Relaxed crystal structures

GaSe (R3m), relaxed in HSE06+D3:
{"group": "R3m", "cell": {"a": 3.734, "c": 23.568}, "sites": [["Ga", "3a", 0, 0, 0], ["Ga", "3a", 0, 0, 0.1031], ["Se", "3a", 0, 0, 0.2844], ["Se", "3a", 0, 0, 0.4854]]}

AlTe (R3m), relaxed in HSE06+D3:
{"group": "R3m", "cell": {"a": 4.027, "c": 25.055}, "sites": [["Al", "3a", 0, 0, 0], ["Al", "3a", 0, 0, 0.1011], ["Te", "3a", 0, 0, 0.2829], ["Te", "3a", 0, 0, 0.485]]}
